Relaxed structures from a DFT study of an O vacancy near the interface of amorphous Al2O3 on amorphous InGaZn4O7

They can include metastable forms and reference structures, such as a clean host or a free molecule. Learned potentials proposed many of the starting structures, and made any amorphous part.

A reaction's end (Al52Ga11HIn11O154Zn44, charge +1), relaxed in r2SCAN:
273
Lattice="11 0 0 0 11 0 0 0 25.5228" pbc="T T T"
O 2.182 0.321 0.009
Al 3.625 1.351 0.062
Zn 3.579 4.394 0.058
Zn 0.558 1.319 0.238
O 5.532 3.892 0.171
O 8.568 7.75 0.172
Al 10.69 4.571 0.369
Zn 2.244 6.976 0.404
Zn 5.094 8.635 0.392
Ga 6.647 0.496 0.517
Zn 10.519 7.899 0.455
O 7.004 9.725 0.586
In 7.569 5.809 0.671
O 3.213 8.84 0.801
Zn 8.627 2.293 1.426
O 3 5.597 1.447
O 6.019 7.193 1.429
O 3.968 1.869 1.717
O 10.427 1.548 1.855
O 6.884 1.359 2.123
O 7.773 3.974 2.069
O 0.884 7.601 2.09
In 7.754 8.446 2.13
O 10.861 4.468 2.158
In 5.715 3.19 2.279
Zn 4.473 6.517 2.388
Zn 1.363 5.696 2.593
O 8.705 6.593 2.559
Zn 2.376 8.894 2.654
Zn 10.742 10.888 2.826
O 9.55 9.36 2.962
Ga 3.065 0.946 3.065
O 1.691 10.676 3.051
Zn 0.346 2.77 3.179
O 4.892 4.876 3.325
Zn 10.498 7.68 3.532
In 8.958 4.815 3.641
O 3.814 7.901 3.633
O 6.961 9.566 3.671
Zn 6.335 0.602 3.844
O 2.174 2.425 3.82
O 4.424 10.968 3.822
O 5.488 2.5 4.392
O 1.967 5.461 4.451
Zn 5.267 8.956 4.473
Ga 8.666 10.007 4.612
O 10.214 3.361 4.717
In 3.447 3.845 4.658
O 10.309 0.153 4.813
Zn 5.751 5.766 4.835
O 0.951 8.37 4.84
O 9.973 6.303 5.04
Zn 2.63 7.292 5.089
O 7.576 5.022 5.271
Zn 1.051 10.315 5.257
O 7.686 0.433 5.353
O 6.366 7.387 5.6
Zn 4.349 0.564 5.681
In 0.391 4.829 5.749
O 8.943 8.634 5.809
Zn 9.459 1.585 5.898
Ga 8.145 6.859 5.929
O 4.662 4.667 6.089
O 2.498 0.268 6.187
In 6.475 3.25 6.167
O 5.049 9.765 6.242
In 10.78 7.95 6.593
O 1.857 3.595 6.655
O 3.302 7.723 6.837
Zn 6.675 10.781 6.907
O 5.45 1.458 7.045
Zn 1.552 1.674 6.982
O 8.233 2.48 7.124
Zn 5.423 8.149 7.282
O 0.6 6.171 7.437
O 0.833 9.514 7.416
Zn 2.933 9.617 7.381
O 10.751 1.508 7.582
O 8.751 6.875 7.743
Zn 4.704 5.133 7.959
O 6.265 4.036 8.2
Zn 2.362 6.842 8.227
O 6.816 9.56 8.399
Zn 4.261 1.188 8.549
Zn 9.721 2.873 8.526
Ga 1.985 3.858 8.505
O 5.584 6.753 8.593
Zn 0.091 10.847 8.584
Zn 7.014 2.335 8.75
O 2.627 2.168 8.906
Zn 7.305 5.622 8.858
Zn 10.236 5.734 8.915
O 3.899 10.305 8.965
O 3.124 5.156 9.106
In 8.427 8.498 9.205
O 8.812 4.467 9.33
O 0.419 4.019 9.418
O 9.582 10.174 9.69
O 5.713 1.365 9.902
O 2.349 7.77 9.865
Zn 5.727 10.178 10.016
O 8.573 2.038 10.056
O 1.233 0.006 10.2
O 10.359 7.203 10.199
O 7.536 7.062 10.425
Zn 5.575 7.247 10.471
In 2.885 9.633 10.736
Ga 8.57 0.375 10.809
In 2.16 1.738 10.95
Ga 0.998 7.332 10.993
Ga 8.432 3.691 11.083
Zn 3.458 5.241 11.081
Ga 5.49 2.445 11.345
O 6.613 3.921 11.293
O 4.776 8.821 11.291
O 7.226 10.273 11.262
Zn 0.409 4.418 11.362
Zn 10.875 10.143 11.366
O 3.778 3.256 11.527
O 9.609 4.965 11.823
Zn 8.922 6.922 11.771
O 3.362 0.355 11.965
O 1.669 5.84 11.977
O 4.944 6.065 12.024
O 1.125 8.853 12.025
O 9.763 0.438 12.212
O 0.766 2.692 12.178
O 9.254 8.558 12.768
O 8.441 2.663 12.853
O 5.748 1.494 12.997
Zn 6.332 4.998 13.004
Zn 4.74 7.785 13.006
Zn 7.662 9.605 13.01
Ga 10.181 2.019 13.152
Al 4.202 0.623 13.468
Zn 4.188 3.714 13.466
Zn 10.934 8.639 13.642
O 7.867 6.085 13.668
Zn 9.582 5.216 13.77
O 2.971 7.557 13.843
Al 1.864 6.162 13.9
Zn 1.645 2.625 14.131
Ga 7.003 2.556 14.056
O 0.094 6.68 14.125
O 2.571 4.512 14.179
O 6.285 8.302 14.153
O 0.303 1.205 14.349
O 3.497 1.98 14.339
O 10.454 3.665 14.374
O 4.199 10.062 14.411
O 7.173 10.617 14.614
O 1.209 9.584 14.84
Al 2.849 8.923 14.936
Al 7.544 7.272 14.961
Al 5.785 9.731 15.297
H 4.391 2.672 15.376
Al 0.355 10.977 15.536
O 7.775 1.935 15.716
O 9.092 7.731 15.848
Al 8.109 0.225 15.932
O 1.659 6.106 15.901
O 9.687 10.416 15.926
O 4.255 5.547 15.991
Al 10.984 6.788 15.96
O 4.977 3.029 16.133
Al 10.693 3.738 16.081
Al 2.65 4.628 16.069
O 1.446 3.253 16.211
Al 5.852 4.793 16.248
O 6.696 6.386 16.215
O 5.34 0.077 16.627
O 10.077 5.377 16.561
O 3.202 8.352 16.578
O 6.52 8.895 16.73
O 0.923 0.551 17.017
O 7.393 4.166 17.01
Al 9.69 8.973 16.97
O 0.295 8.206 17.071
Al 4.954 1.658 17.291
O 9.825 2.845 17.254
Al 3.539 6.493 17.43
Al 1.637 2.002 17.509
Al 7.969 2.494 17.536
Al 8.606 5.317 17.598
O 7.756 0.101 17.712
Al 6.444 7.435 17.8
Al 1.905 8.618 17.817
O 3.307 1.537 17.932
O 2.967 4.73 17.856
Al 6.148 10.208 18.017
O 6.229 2.355 18.307
O 5.072 6.433 18.395
O 7.811 6.581 18.547
O 2.455 7.192 18.643
O 9.43 9.434 18.667
O 2.218 10.02 18.811
O 1.103 2.933 18.9
O 8.802 1.915 19.143
Al 10.219 3.055 19.128
O 9.211 4.57 19.136
O 5.904 8.772 19.067
Al 3.328 0.316 19.246
O 5.11 0.161 19.311
Al 8.952 0.157 19.261
Al 2.503 4.186 19.455
Al 5.775 3.12 19.805
O 3.958 3.141 20.078
O 6.492 4.71 20.102
O 1.147 5.275 20.084
Al 5.209 5.929 20.106
O 0.72 8.397 20.123
Al 9.991 8.51 20.06
Al 8.207 5.616 20.187
O 10.679 0.238 20.254
Al 2.026 6.954 20.351
Al 1.187 10.124 20.42
O 9.319 7.006 20.471
O 7.735 10.793 20.548
O 3.576 5.596 20.631
Al 5.011 8.645 20.6
O 2.45 0.407 20.782
Al 6.101 0.367 20.904
O 10.576 3.007 20.951
O 3.283 8.346 20.995
O 5.872 2.08 21.205
O 5.852 7.171 21.196
Al 0.607 4.335 21.446
O 9.524 9.188 21.646
Al 10.749 1.406 21.683
O 5.268 10.001 21.66
Al 4.176 2.661 21.863
O 8.407 5.543 22.047
O 2.242 3.72 22.054
O 1.834 6.628 22.153
Al 9.036 7.299 22.206
Al 8.398 10.47 22.23
O 0.949 10.06 22.353
O 9.225 1.118 22.511
Al 3.3 5.344 22.529
Al 2.345 0.309 22.588
O 3.939 1.152 22.776
O 4.723 4.103 22.812
Al 2.963 8.072 22.774
O 1.066 1.605 22.948
O 6.831 0.317 22.981
O 10.818 4.778 22.983
O 7.632 7.947 23.006
Al 5.976 7.225 23.103
O 4.212 6.839 23.166
O 10.446 7.487 23.282
O 7.564 3.375 23.398
Al 8.977 4.564 23.361
Al 10.62 9.307 23.39
Al 5.057 10.567 23.402
O 3.249 9.845 23.504
Al 7.898 1.653 23.552
Al 0.828 6.347 23.682
Al 1.648 3.255 23.803
O 8.966 9.947 23.899
Al 6.049 4.216 24.001
O 2.283 5.081 24.093
O 5.752 8.872 24.099
O 6.543 5.881 24.209
O 1.939 7.858 24.248
Al 7.705 8.888 24.567
O 3.039 2.739 24.769
Al 2.123 9.57 25.04
O 5.051 0.417 25.089
O 0.407 3.148 25.137
O 9.084 4.722 25.139
O 0.3 9.54 25.097
O 8.02 1.466 25.277
O 0.346 6.138 25.443

A reaction's end (Al52Ga11HIn11O154Zn44, charge +1), relaxed in r2SCAN:
273
Lattice="11 0 0 0 11 0 0 0 25.5228" pbc="T T T"
O 2.186 0.324 0.016
Al 3.629 1.352 0.064
Zn 3.584 4.399 0.053
Zn 0.561 1.327 0.216
O 5.538 3.906 0.17
O 8.566 7.745 0.171
Al 10.694 4.574 0.365
Zn 2.248 6.978 0.398
Zn 10.521 7.9 0.435
Zn 5.098 8.634 0.392
Ga 6.649 0.497 0.527
O 7.01 9.726 0.588
In 7.564 5.807 0.666
O 3.217 8.845 0.799
Zn 8.62 2.302 1.427
O 2.998 5.6 1.444
O 6.018 7.192 1.435
O 3.966 1.873 1.72
O 10.425 1.555 1.837
O 6.879 1.364 2.131
O 7.766 3.983 2.065
O 0.887 7.602 2.086
In 7.754 8.444 2.126
O 10.86 4.468 2.155
In 5.71 3.196 2.279
Zn 4.467 6.519 2.389
Zn 1.364 5.693 2.588
O 8.709 6.596 2.566
Zn 2.375 8.898 2.636
Zn 10.712 10.89 2.788
O 9.549 9.353 2.957
O 1.677 10.68 3.049
Ga 3.06 0.954 3.065
Zn 0.333 2.768 3.177
O 4.867 4.872 3.323
Zn 10.489 7.668 3.512
In 8.947 4.813 3.641
O 3.806 7.91 3.628
O 6.963 9.59 3.65
O 2.16 2.424 3.82
O 4.403 10.982 3.847
Zn 6.311 0.63 3.868
O 5.497 2.517 4.387
Zn 5.285 8.951 4.439
O 1.957 5.464 4.452
Ga 8.655 10.015 4.605
O 10.195 3.359 4.713
In 3.432 3.838 4.67
O 10.29 0.163 4.787
Zn 5.742 5.742 4.825
O 0.936 8.382 4.837
O 9.962 6.31 5.039
Zn 2.614 7.299 5.075
Zn 1.051 10.334 5.145
O 7.57 5.013 5.277
O 7.682 0.443 5.358
O 6.349 7.377 5.553
Zn 4.295 0.488 5.733
In 0.38 4.819 5.743
O 8.912 8.644 5.818
Zn 9.428 1.58 5.9
Ga 8.124 6.86 5.903
O 4.646 4.667 6.099
O 2.432 0.214 6.199
In 6.449 3.244 6.181
O 5.12 9.753 6.212
O 1.833 3.573 6.647
In 10.762 7.944 6.571
O 3.25 7.744 6.837
Zn 6.677 10.801 6.923
O 5.406 1.458 7.046
Zn 1.518 1.647 7.007
O 8.193 2.467 7.146
Zn 5.311 8.129 7.213
O 0.581 6.159 7.425
O 0.753 9.453 7.522
Zn 2.768 9.597 7.453
O 10.701 1.489 7.579
O 8.727 6.862 7.726
Zn 4.674 5.115 7.983
O 6.239 4.035 8.221
Zn 2.341 6.801 8.227
Zn 9.687 2.872 8.523
Ga 1.968 3.84 8.504
O 5.589 6.771 8.523
O 6.812 9.688 8.489
Zn 4.226 1.185 8.561
Zn 0.016 10.849 8.61
Zn 6.964 2.319 8.769
Zn 7.288 5.631 8.829
O 2.56 2.125 8.869
Zn 10.235 5.71 8.904
O 3.855 10.302 8.925
O 3.102 5.13 9.12
In 8.377 8.492 9.11
O 8.775 4.477 9.335
O 0.387 3.997 9.405
O 9.511 10.134 9.726
O 5.652 1.405 9.944
O 2.381 7.739 9.86
O 8.55 2.039 10.062
Zn 5.725 10.266 10.084
O 10.413 7.115 10.238
O 1.175 10.984 10.202
O 7.519 7.109 10.412
Zn 5.516 7.316 10.371
In 2.855 9.629 10.689
Ga 8.572 0.382 10.839
In 2.112 1.721 10.943
Ga 1.058 7.277 11.015
Ga 8.377 3.666 11.066
Zn 3.448 5.12 11.193
O 4.788 8.889 11.261
Ga 5.371 2.486 11.393
O 6.576 3.895 11.36
Zn 0.37 4.405 11.354
Zn 10.832 10.036 11.363
O 3.671 3.193 11.502
O 7.118 10.529 11.459
Zn 8.964 6.9 11.706
O 9.549 4.882 11.848
O 3.353 0.321 11.902
O 4.91 6.179 11.895
O 1.668 5.779 12.011
O 1.165 8.819 12.018
O 9.809 0.418 12.191
O 0.714 2.679 12.165
O 9.331 8.577 12.668
Zn 6.338 5.236 12.804
O 8.378 2.513 12.925
Zn 7.672 9.469 12.933
Zn 4.707 7.854 12.959
O 5.555 1.606 13.142
Ga 10.178 1.998 13.143
Al 4.025 0.556 13.475
O 7.888 6.156 13.637
Zn 10.98 8.61 13.639
Zn 9.568 5.235 13.786
O 2.982 7.534 13.848
Al 1.914 6.097 13.932
Ga 7.207 1.65 14.015
Zn 1.583 2.679 14.109
Zn 4.342 3.356 14.13
H 5.763 4.309 14.056
O 0.12 6.67 14.124
O 6.367 8.392 14.111
O 2.659 4.457 14.206
O 0.215 1.23 14.412
O 3.232 1.739 14.419
O 10.456 3.691 14.366
O 4.205 9.996 14.378
O 7.22 10.767 14.563
O 1.213 9.594 14.841
Al 7.562 7.296 14.967
Al 2.838 8.889 14.953
Al 5.784 9.788 15.266
Al 0.35 10.98 15.559
O 7.811 1.848 15.811
O 9.101 7.742 15.844
O 1.684 6.075 15.89
O 4.246 5.684 16.002
Al 0.036 6.773 15.958
O 9.688 10.376 15.979
Al 8.121 0.143 16.098
O 4.936 3.254 16.078
Al 10.71 3.756 16.078
Al 2.73 4.609 16.088
O 1.447 3.281 16.23
O 6.685 6.445 16.204
Al 5.815 4.86 16.318
O 5.377 0.16 16.557
O 10.099 5.398 16.566
O 3.2 8.386 16.6
O 6.527 8.967 16.684
O 0.903 0.552 17.048
O 7.414 4.221 17.006
Al 9.724 8.929 17.01
Al 4.918 1.812 17.08
O 0.327 8.182 17.08
O 9.828 2.892 17.264
Al 3.55 6.517 17.445
Al 1.647 2.01 17.487
Al 7.967 2.559 17.536
Al 8.642 5.337 17.61
O 7.735 0.02 17.817
Al 6.456 7.472 17.784
Al 1.918 8.641 17.846
O 3.335 1.563 17.878
O 3.004 4.742 17.876
Al 6.088 10.261 18.018
O 6.203 2.352 18.234
O 5.107 6.429 18.386
O 7.834 6.616 18.537
O 2.479 7.211 18.658
O 9.472 9.425 18.692
O 2.24 10.054 18.818
O 1.121 2.923 18.904
O 5.875 8.781 19.023
O 8.8 1.912 19.121
Al 10.227 3.055 19.123
Al 3.343 0.378 19.228
O 9.221 4.581 19.151
O 5.104 0.146 19.343
Al 8.953 0.149 19.289
Al 2.506 4.175 19.453
Al 5.769 3.098 19.752
O 3.957 3.124 20.075
O 6.497 4.694 20.078
O 1.159 5.281 20.079
Al 5.223 5.923 20.096
O 0.748 8.412 20.122
Al 10.019 8.511 20.086
Al 8.207 5.627 20.189
O 10.683 0.248 20.267
Al 2.044 6.955 20.356
Al 1.207 10.149 20.414
O 9.334 7.009 20.485
O 3.591 5.595 20.633
Al 5.015 8.654 20.582
O 7.75 10.787 20.581
O 2.459 0.442 20.777
Al 6.11 0.358 20.914
O 10.578 3.011 20.95
O 3.295 8.351 20.997
O 5.896 2.081 21.176
O 5.868 7.177 21.176
Al 0.607 4.345 21.44
Al 10.758 1.414 21.691
O 9.55 9.195 21.667
O 5.293 9.983 21.674
Al 4.216 2.654 21.85
O 2.236 3.735 22.053
O 8.397 5.551 22.051
O 1.842 6.632 22.153
Al 9.042 7.299 22.216
Al 8.409 10.472 22.251
O 0.969 10.069 22.351
O 9.238 1.122 22.53
Al 3.307 5.342 22.521
Al 2.363 0.32 22.58
O 3.965 1.152 22.771
O 4.731 4.099 22.808
Al 2.976 8.077 22.772
O 6.836 0.324 22.996
O 1.08 1.61 22.954
O 10.815 4.793 22.975
O 7.638 7.961 23
Al 5.984 7.232 23.09
O 4.223 6.84 23.157
O 10.453 7.49 23.292
O 7.568 3.379 23.4
Al 8.979 4.569 23.358
Al 10.632 9.313 23.383
Al 5.069 10.566 23.407
O 3.262 9.852 23.507
Al 7.904 1.659 23.561
Al 0.836 6.348 23.679
Al 1.663 3.259 23.796
O 8.975 9.948 23.915
Al 6.054 4.223 23.997
O 2.294 5.086 24.093
O 5.759 8.869 24.106
O 6.549 5.889 24.203
O 1.949 7.863 24.246
Al 7.707 8.89 24.57
O 3.05 2.74 24.767
Al 2.132 9.576 25.033
O 5.054 0.414 25.098
O 0.415 3.157 25.127
O 9.087 4.725 25.138
O 0.309 9.544 25.094
O 8.019 1.471 25.286
O 0.352 6.139 25.441

A reaction's end (Al52Ga11HIn11O154Zn44, charge +1), relaxed in r2SCAN:
273
Lattice="11 0 0 0 11 0 0 0 25.5228" pbc="T T T"
Zn 3.606 4.428 0.044
Al 3.646 1.372 0.054
Zn 0.579 1.355 0.222
O 5.571 3.956 0.166
O 8.566 7.741 0.154
Al 10.702 4.592 0.366
Zn 2.247 7 0.419
Zn 10.521 7.908 0.43
Zn 5.106 8.639 0.386
Ga 6.667 0.504 0.52
O 7.022 9.733 0.585
In 7.559 5.803 0.65
O 3.229 8.861 0.807
Zn 8.635 2.317 1.422
O 3.007 5.609 1.447
O 6.026 7.191 1.425
O 3.978 1.89 1.712
O 10.434 1.565 1.835
O 6.895 1.375 2.123
O 7.772 3.994 2.068
O 0.894 7.608 2.075
In 7.759 8.443 2.118
O 10.862 4.482 2.154
In 5.717 3.202 2.281
Zn 4.479 6.521 2.39
Zn 1.368 5.702 2.59
O 8.736 6.61 2.566
Zn 2.376 8.903 2.656
Zn 10.735 10.897 2.795
O 9.55 9.366 2.943
O 1.687 10.689 3.031
Ga 3.066 0.957 3.053
Zn 0.34 2.782 3.174
O 4.888 4.878 3.333
Zn 10.487 7.673 3.502
In 8.949 4.827 3.647
O 3.808 7.9 3.634
O 6.959 9.563 3.657
Zn 6.335 0.602 3.833
O 2.17 2.436 3.803
O 4.425 10.971 3.801
O 5.481 2.494 4.395
O 1.95 5.464 4.454
Zn 5.264 8.96 4.452
Ga 8.665 10.003 4.596
O 10.196 3.365 4.709
In 3.429 3.853 4.66
O 10.294 0.158 4.783
Zn 5.739 5.765 4.848
O 0.942 8.366 4.808
O 9.962 6.305 5.059
Zn 2.619 7.288 5.085
Zn 1.038 10.32 5.219
O 7.676 0.419 5.347
O 7.567 5.024 5.284
O 6.357 7.393 5.59
Zn 4.349 0.576 5.664
In 0.37 4.835 5.758
O 8.933 8.634 5.804
Zn 9.437 1.583 5.874
Ga 8.131 6.869 5.944
O 2.488 0.283 6.133
O 4.648 4.658 6.097
In 6.461 3.248 6.166
O 5.022 9.759 6.224
In 10.775 7.948 6.566
O 1.822 3.614 6.658
O 3.273 7.706 6.845
Zn 6.665 10.752 6.892
Zn 1.545 1.674 6.971
O 5.449 1.442 7.054
O 8.204 2.454 7.123
Zn 5.394 8.137 7.26
Zn 2.92 9.622 7.311
O 0.828 9.524 7.353
O 10.726 1.498 7.546
O 0.557 6.18 7.469
O 8.713 6.876 7.772
Zn 4.665 5.086 7.984
O 6.234 3.998 8.214
Zn 2.345 6.829 8.25
O 6.801 9.537 8.389
Zn 4.228 1.178 8.543
Zn 9.701 2.855 8.488
Ga 1.952 3.856 8.519
Zn 0.05 10.825 8.518
O 5.571 6.728 8.551
Zn 6.946 2.255 8.721
O 2.56 2.124 8.813
Zn 7.28 5.612 8.806
Zn 10.214 5.736 8.945
O 3.865 10.284 8.91
O 3.09 5.153 9.123
O 8.78 4.441 9.278
In 8.361 8.459 9.284
O 0.389 4.003 9.451
O 9.607 10.106 9.673
O 5.686 1.287 9.913
O 2.177 7.791 9.866
O 8.561 1.974 10.044
Zn 5.709 10.166 9.986
O 1.199 10.981 10.127
O 10.246 7.077 10.387
Zn 5.519 7.181 10.429
O 7.491 6.993 10.472
In 2.854 9.601 10.649
Ga 8.592 0.301 10.762
In 2.105 1.717 10.893
Ga 8.342 3.644 10.958
Ga 0.927 7.269 11.069
Zn 3.442 5.055 11.177
O 4.754 8.821 11.222
O 7.303 10.108 11.181
O 6.557 3.799 11.299
Ga 5.363 2.388 11.363
O 3.659 3.115 11.356
Zn 0.323 4.368 11.425
Zn 10.951 10.178 11.362
O 9.487 4.76 11.888
Zn 8.789 6.709 11.908
O 3.176 0.242 11.956
O 1.652 5.765 12.001
O 4.876 6.087 11.954
O 0.966 8.776 12.119
O 0.697 2.612 12.169
O 9.694 0.296 12.254
O 5.639 1.231 12.874
Zn 4.797 7.827 12.941
O 8.395 2.518 13.028
Zn 6.079 4.865 12.969
Zn 7.598 9.553 12.966
Ga 10.193 1.895 13.181
O 8.916 8.168 13.333
Al 4.045 0.517 13.425
O 7.68 5.861 13.65
Zn 10.804 8.493 13.721
Zn 8.951 4.492 13.801
Al 1.936 6.066 13.856
O 3.106 7.441 13.94
Ga 7.023 1.81 14.056
Zn 1.7 2.606 14.088
O 6.319 8.385 14.125
Zn 4.586 3.41 14.177
O 0.357 1.129 14.338
O 2.671 4.462 14.251
O 0.308 6.679 14.26
O 3.446 1.815 14.391
O 10.437 3.575 14.411
O 4.166 9.993 14.389
O 7.174 10.816 14.555
Al 7.748 7.297 14.773
O 1.171 9.524 14.844
Al 2.809 8.884 14.937
H 4.192 6.422 15.101
Al 5.769 9.806 15.249
Al 0.343 10.924 15.549
O 7.762 1.883 15.84
O 4.28 5.85 15.884
Al 0.154 6.739 16.045
O 9.163 7.638 15.97
O 9.654 10.362 15.957
Al 8.08 0.16 16.09
Al 10.74 3.725 16.105
Al 2.8 4.469 16.11
O 6.758 6.545 16.126
O 1.474 3.212 16.226
O 1.839 6.069 16.151
O 4.737 3.5 16.251
O 5.349 0.242 16.557
Al 5.849 5.054 16.603
O 10.21 5.355 16.624
O 3.18 8.413 16.598
O 6.555 9.074 16.684
O 0.892 0.505 17.04
O 7.456 4.288 17.045
Al 9.747 8.921 17.022
Al 4.876 1.9 17.078
O 0.369 8.205 17.144
O 9.845 2.846 17.278
Al 3.337 6.553 17.351
Al 1.614 1.965 17.518
Al 7.966 2.591 17.551
Al 8.702 5.434 17.591
Al 6.484 7.533 17.692
O 7.724 0.084 17.833
O 3.317 1.588 17.898
O 3.091 4.762 17.872
Al 1.936 8.722 17.888
Al 6.062 10.316 18.008
O 6.183 2.415 18.213
O 5.178 6.267 18.16
O 7.821 6.666 18.534
O 2.552 7.299 18.704
O 9.478 9.474 18.689
O 1.125 2.955 18.898
O 5.743 8.762 18.94
O 2.276 10.121 18.855
Al 10.221 3.095 19.132
O 9.254 4.642 19.137
O 8.771 1.971 19.169
Al 8.945 0.196 19.285
Al 3.375 0.442 19.276
O 5.132 0.181 19.373
Al 2.546 4.204 19.446
Al 5.79 3.114 19.764
Al 5.248 5.947 19.981
O 3.973 3.123 20.079
O 6.515 4.715 20.056
O 1.192 5.316 20.061
O 0.767 8.46 20.118
Al 10.036 8.561 20.077
Al 8.22 5.669 20.17
O 10.701 0.291 20.268
Al 2.059 6.995 20.368
Al 1.225 10.195 20.438
O 9.349 7.055 20.466
O 3.631 5.619 20.585
Al 4.99 8.681 20.56
O 7.765 10.79 20.586
O 2.472 0.495 20.81
Al 6.137 0.377 20.949
O 10.591 3.051 20.953
O 3.285 8.391 21.019
O 5.868 7.197 21.099
O 5.919 2.104 21.189
Al 0.633 4.381 21.428
Al 10.772 1.452 21.694
O 9.586 9.226 21.672
O 5.307 9.987 21.674
Al 4.231 2.669 21.857
O 2.261 3.765 22.04
O 8.427 5.58 22.032
O 1.865 6.641 22.149
Al 9.07 7.328 22.2
Al 8.431 10.485 22.253
O 0.985 10.105 22.369
O 9.253 1.141 22.531
Al 3.337 5.363 22.499
Al 2.374 0.352 22.61
O 3.988 1.169 22.785
O 4.748 4.118 22.801
Al 2.996 8.098 22.784
O 6.847 0.343 22.982
O 1.092 1.651 22.96
O 10.841 4.816 22.97
Al 6.006 7.249 23.044
O 7.649 7.997 22.956
O 4.251 6.86 23.126
Al 9 4.595 23.344
O 10.475 7.509 23.287
O 7.587 3.403 23.384
Al 10.647 9.334 23.388
Al 5.08 10.572 23.41
O 3.279 9.867 23.517
Al 7.915 1.683 23.551
Al 0.859 6.364 23.679
Al 1.682 3.294 23.795
O 8.984 9.96 23.92
Al 6.075 4.25 23.98
O 2.322 5.11 24.084
O 5.778 8.877 24.1
O 6.576 5.915 24.164
O 1.972 7.874 24.249
Al 7.712 8.894 24.558
O 3.075 2.766 24.76
Al 2.145 9.59 25.042
O 5.07 0.425 25.097
O 0.441 3.185 25.133
O 9.099 4.737 25.128
O 0.323 9.55 25.099
O 8.023 1.494 25.276
O 0.365 6.153 25.435
O 2.198 0.348 25.514
